Relaxed structures: R-3 ZnPtF6(01-12) on Pbca HfO2(010)

1 cell of ZnPtF6(01-12) on 1 of HfO2(010), with [2-1-10] along [100]; the film is strained by +3.1% and −3.2% in the plane and +0.3% along its normal. The learned potential PET-MAD placed the film on the substrate, for up to three pairs of terminations. DFT then relaxed up to 6 Å on each side of the interface, with the rest of the substrate held and the rest of the film rigid, and the same atoms of each slab alone.

The strained slab of R-3 ZnPtF6(01-12) alone (30 F, 5 Pt and 5 Zn atoms), relaxed in r2SCAN+rVV10:
40
Lattice="5.037 0 0 0 5.2138 0 0 0 32" pbc="T T F"
F 1.662 4.458 6.966
F 3.283 2.562 8.126
F 3.99 5.166 8.146
Pt 2.385 4.2 8.693
Zn 4.827 1.568 8.871
F 1.504 0.641 9.232
F 0.767 3.234 9.203
F 3.133 3.918 10.521
F 4.067 1.314 10.665
F 1.455 2.004 11.793
F 0.698 4.639 11.823
Pt 4.896 1.078 12.405
Zn 2.39 3.694 12.362
F 3.276 0.181 12.983
F 4.049 2.724 12.958
F 0.66 0.856 14.159
F 1.591 3.443 14.234
F 3.227 1.574 15.407
F 4.012 4.117 15.396
Zn 4.896 0.617 15.999
Pt 2.387 3.221 16.001
F 0.757 2.326 16.597
F 1.53 4.868 16.572
F 4.109 0.374 17.847
F 3.178 3.001 17.773
F 1.493 1.047 19.01
F 0.708 3.719 19.021
Pt 4.909 0.151 19.599
Zn 2.372 2.751 19.633
F 4.067 1.805 20.193
F 3.31 4.437 20.218
F 0.709 5.117 21.343
F 1.622 2.507 21.486
F 3.255 0.585 22.764
F 3.992 3.204 22.791
Zn 4.972 4.874 23.129
Pt 2.378 2.239 23.313
F 0.771 1.277 23.865
F 1.483 3.879 23.879
F 3.098 1.995 25.043
